Relaxed structures: P-3m1 SrMg2Bi2(10-11) on Cmc21 Ag2GeS3(100)

3 cells of SrMg2Bi2(10-11) on 3 of Ag2GeS3(100), with [11-2-3] along [01-1]; the film is strained by +3.2% and +1.4% in the plane and −0.9% along its normal. The learned potential PET-MAD placed the film on the substrate, for up to three pairs of terminations. DFT then relaxed up to 6 Å on each side of the interface, with the rest of the substrate held and the rest of the film rigid, and the same atoms of each slab alone.

The interface (48 Ag, 36 Bi, 24 Ge, 36 Mg, 72 S and 18 Sr atoms), relaxed in r2SCAN+rVV10:
234
Lattice="6.4303 6.995 0 -12.8606 6.995 0 0 0 56" pbc="T T F"
S 0.734 2.043 6.526
S -8.917 4.957 6.521
S -2.487 4.957 6.521
S 3.944 4.957 6.521
S -5.697 9.038 6.526
S 0.734 9.038 6.526
Ag -3.414 2.766 7.174
Ag -6.638 4.227 7.17
Ag -0.207 4.227 7.17
Ag -9.844 9.761 7.174
Ag -3.414 9.761 7.174
Ag -6.638 11.222 7.17
Ge 0.211 1.108 8.407
Ge -9.436 5.888 8.405
Ge -3.006 5.888 8.405
Ge 3.424 5.888 8.405
Ge -6.219 8.103 8.407
Ge 0.211 8.103 8.407
S -5.331 6.005 8.472
S 1.099 6.005 8.472
S -8.545 7.984 8.479
S -2.115 7.984 8.479
S 4.315 7.984 8.479
S -5.331 13 8.472
S 0.745 2.107 10.273
Ag -3.212 2.52 10.255
Ag -6.423 4.477 10.257
Ag 0.007 4.477 10.257
S -8.899 4.891 10.272
S -2.469 4.891 10.272
S 3.961 4.891 10.272
S -5.685 9.102 10.273
S 0.745 9.102 10.273
Ag -9.642 9.515 10.255
Ag -3.212 9.515 10.255
Ag -6.423 11.472 10.257
S -2.5 1.36 12.442
S -5.715 5.635 12.442
S 0.715 5.635 12.442
S -8.93 8.355 12.442
S -2.5 8.355 12.442
S -5.715 12.63 12.442
Ag -0.008 1.037 12.486
Ag -9.654 5.958 12.486
Ag -3.224 5.958 12.486
Ag 3.207 5.958 12.486
Ag -6.439 8.032 12.486
Ag -0.008 8.032 12.486
Ge -3.034 2.377 14.288
S 1.06 2.51 14.288
S -2.155 4.485 14.288
Ge -6.249 4.618 14.288
Ge 0.182 4.618 14.288
Ge -9.464 9.372 14.288
Ge -3.034 9.372 14.288
S -5.37 9.505 14.288
S 1.06 9.505 14.288
S -8.585 11.48 14.288
S -2.155 11.48 14.288
Ge -6.249 11.613 14.288
Ag -0.008 1.037 16.09
S -2.5 1.36 16.134
S -5.715 5.635 16.134
S 0.715 5.635 16.134
Ag -9.654 5.958 16.09
Ag -3.224 5.958 16.09
Ag 3.207 5.958 16.09
Ag -6.439 8.032 16.09
Ag -0.008 8.032 16.09
S -8.93 8.355 16.134
S -2.5 8.355 16.134
S -5.715 12.63 16.134
S 0.715 2.138 18.297
Ag -3.224 2.46 18.341
Ag -6.439 4.535 18.341
Ag -0.008 4.535 18.341
S -8.93 4.857 18.297
S -2.5 4.857 18.297
S 3.93 4.857 18.297
S -5.715 9.133 18.297
S 0.715 9.133 18.297
Ag -9.654 9.455 18.341
Ag -3.223 9.455 18.341
Ag -6.439 11.53 18.341
Ge 0.182 1.121 20.142
Ge -9.464 5.875 20.142
Ge -3.034 5.875 20.142
Ge 3.397 5.875 20.142
S -5.37 6.007 20.142
S 1.06 6.007 20.142
S -8.585 7.983 20.142
S -2.155 7.983 20.142
S 4.275 7.983 20.142
Ge -6.249 8.116 20.142
Ge 0.182 8.116 20.142
S -5.37 13.002 20.142
Ag -3.224 2.46 21.944
Ag -6.439 4.535 21.944
Ag -0.008 4.535 21.944
Ag -9.654 9.455 21.944
Ag -3.223 9.455 21.944
Ag -6.439 11.53 21.944
S 0.715 2.138 21.988
S -8.93 4.857 21.988
S -2.5 4.857 21.988
S 3.93 4.857 21.988
S -5.715 9.133 21.988
S 0.715 9.133 21.988
S -2.301 1.401 24.088
S 0.841 5.646 24.084
Ag -3.299 6.033 24.12
Ag -0.158 7.918 24.099
S -5.549 12.47 24.079
Ag 0.221 0.915 24.215
S -5.809 5.719 24.169
Ag 3.338 6.028 24.225
S -8.885 8.389 24.203
S -2.589 8.446 24.167
Ag -9.473 5.932 24.317
Ag -6.344 8.231 24.377
S 1.133 9.435 25.807
Ge -2.932 2.485 25.856
Ge -6.205 4.533 25.944
S -2.112 4.623 25.933
Ge 0.256 4.658 25.922
Ge -6.193 11.728 26.016
S 1.11 2.55 26.079
Ge -3.076 9.305 26.108
Ge -9.378 9.389 26.074
S -8.527 11.54 26.099
S -2.122 11.406 26.231
S -5.383 9.576 26.363
S -5.732 13.385 27.354
S -2.311 1.504 27.716
S 0.839 5.753 27.723
S -2.548 7.945 27.712
Ag 0.049 8.196 27.804
S -5.661 5.404 27.871
S -8.695 8.399 27.906
Ag 3.366 5.943 28.006
Ag -9.701 6.02 28.118
Ag -3.057 5.282 28.27
Ag -6.161 7.927 28.303
Ag 0.116 2.18 28.535
Mg -7.529 4.635 29.501
Mg -3.567 2.154 29.752
Mg -5.883 13.525 29.846
Bi -4.141 11.244 30.274
Sr -7.803 10.196 30.376
Bi 0.07 9.114 30.496
Sr -3.241 8.005 30.601
Sr 0.904 5.596 30.651
Bi 4.201 6.538 30.653
Bi 1.782 2.168 30.828
Bi -2.339 4.605 30.905
Bi -6.587 7.044 31.024
Mg -9.49 6.675 31.639
Mg -0.95 2.047 31.721
Mg -5.134 4.512 31.744
Mg -4.5 10.973 33.217
Mg -0.258 8.599 33.338
Mg 3.973 6.192 33.474
Bi -3.117 8.456 34.02
Bi -7.38 10.735 33.971
Bi 1.121 6.085 34.059
Sr 2.122 2.695 34.271
Sr -2.169 5.074 34.321
Sr -6.428 7.426 34.354
Bi -1.175 1.674 34.597
Bi -5.462 4.006 34.597
Bi -9.749 6.337 34.597
Mg 2.395 8.5 35.356
Mg -1.892 10.832 35.356
Mg -6.178 13.164 35.356
Mg 0.943 5.716 36.918
Mg -3.344 8.047 36.918
Mg -7.631 10.379 36.918
Bi 2.373 3.215 37.678
Bi -1.914 5.546 37.678
Bi -6.201 7.878 37.678
Sr -0.932 2.15 37.963
Sr -5.219 4.482 37.963
Sr -9.506 6.814 37.963
Bi 2.19 8.081 38.246
Bi -2.097 10.413 38.246
Bi -6.383 12.745 38.246
Mg 3.618 5.581 39.005
Mg -0.669 7.912 39.005
Mg -4.956 10.244 39.005
Mg 2.165 2.796 40.567
Mg -2.122 5.128 40.567
Mg -6.409 7.46 40.567
Bi -0.691 2.627 41.327
Bi -4.978 4.958 41.327
Bi -9.265 7.29 41.327
Sr 2.433 8.557 41.611
Sr -1.853 10.889 41.611
Sr -6.14 13.221 41.611
Bi 3.413 5.162 41.895
Bi -0.874 7.494 41.895
Bi -5.161 9.825 41.895
Mg 0.553 4.993 42.654
Mg -3.734 7.325 42.654
Mg -8.021 9.656 42.654
Mg -0.9 2.208 44.216
Mg -5.186 4.54 44.216
Mg -9.473 6.872 44.216
Bi 2.674 9.034 44.976
Bi -1.613 11.366 44.976
Bi -5.9 13.697 44.976
Sr 3.656 5.638 45.26
Sr -0.631 7.97 45.26
Sr -4.918 10.301 45.26
Bi 0.334 4.565 45.545
Bi -3.953 6.897 45.545
Bi -8.24 9.229 45.545
Mg 1.755 2.042 46.361
Mg -2.531 4.374 46.361
Mg -6.818 6.706 46.361
Mg 2.41 8.529 47.846
Mg -1.877 10.861 47.846
Mg -6.164 13.192 47.846
Bi 3.886 6.104 48.725
Bi -0.4 8.435 48.725
Bi -4.687 10.767 48.725
Sr 0.61 5.089 48.854
Sr -3.677 7.42 48.854
Sr -7.964 9.752 48.854
Bi -2.698 4.027 49.272
Bi -6.985 6.358 49.272
Bi -11.272 8.69 49.272
Mg -1.261 1.547 49.48
Mg -5.548 3.879 49.48
Mg -9.835 6.211 49.48

The strained slab of P-3m1 SrMg2Bi2(10-11) alone (36 Bi, 36 Mg and 18 Sr atoms), relaxed in r2SCAN+rVV10:
90
Lattice="6.4303 6.995 0 -12.8606 6.995 0 0 0 33.6" pbc="T T F"
Mg -3.669 2.165 7.094
Mg -7.956 4.497 7.093
Mg -12.243 6.828 7.094
Bi 4.198 6.67 7.312
Bi -0.089 9.003 7.312
Bi -4.377 11.334 7.312
Bi 1.908 2.279 7.827
Bi -2.379 4.611 7.827
Sr 0.904 5.617 7.761
Bi -6.666 6.942 7.827
Sr -3.384 7.949 7.761
Sr -7.671 10.28 7.761
Mg -0.91 2.177 8.752
Mg -5.197 4.509 8.752
Mg -9.484 6.84 8.752
Mg 4.03 6.32 10.245
Mg -0.257 8.652 10.245
Mg -4.544 10.983 10.245
Bi 1.168 6.136 11.048
Bi -3.119 8.468 11.048
Bi -7.406 10.799 11.048
Sr 2.138 2.718 11.299
Sr -2.149 5.051 11.299
Sr -6.436 7.382 11.299
Bi -1.164 1.68 11.618
Bi -5.451 4.012 11.618
Bi -9.738 6.343 11.618
Mg 2.407 8.506 12.377
Mg -1.88 10.838 12.377
Mg -6.167 13.17 12.377
Mg 0.954 5.722 13.939
Mg -3.333 8.053 13.939
Mg -7.62 10.385 13.939
Bi 2.385 3.221 14.7
Bi -1.902 5.552 14.7
Bi -6.189 7.884 14.7
Sr -0.921 2.156 14.984
Sr -5.208 4.488 14.984
Sr -9.494 6.82 14.984
Bi 2.202 8.087 15.267
Bi -2.085 10.419 15.267
Bi -6.372 12.751 15.267
Mg 3.629 5.587 16.026
Mg -0.658 7.919 16.026
Mg -4.945 10.25 16.026
Mg 2.176 2.802 17.588
Mg -2.11 5.134 17.588
Mg -6.397 7.466 17.588
Bi -0.68 2.633 18.349
Bi -4.967 4.965 18.349
Bi -9.254 7.296 18.349
Sr 2.445 8.564 18.633
Sr -1.842 10.895 18.633
Sr -6.129 13.227 18.633
Bi 3.424 5.168 18.916
Bi -0.863 7.5 18.916
Bi -5.15 9.831 18.916
Mg 0.565 4.999 19.675
Mg -3.722 7.331 19.675
Mg -8.009 9.662 19.675
Mg -0.888 2.215 21.237
Mg -5.175 4.546 21.237
Mg -9.462 6.878 21.237
Bi -3.744 2.045 21.998
Bi -8.031 4.377 21.998
Bi -12.318 6.709 21.998
Sr 3.667 5.644 22.282
Sr -0.62 7.976 22.282
Sr -4.906 10.307 22.282
Bi 0.345 4.572 22.566
Bi -3.941 6.903 22.566
Bi -8.228 9.235 22.566
Mg 1.767 2.049 23.382
Mg -2.52 4.38 23.382
Mg -6.807 6.712 23.382
Mg 2.422 8.535 24.868
Mg -1.865 10.867 24.868
Mg -6.152 13.198 24.868
Bi 3.898 6.11 25.746
Bi -0.389 8.441 25.746
Bi -4.676 10.773 25.746
Sr 0.621 5.095 25.876
Sr -3.666 7.426 25.876
Sr -7.952 9.758 25.876
Bi -2.687 4.033 26.293
Bi -6.973 6.364 26.293
Bi -11.26 8.696 26.293
Mg -1.25 1.553 26.502
Mg -5.536 3.885 26.502
Mg -9.823 6.217 26.502
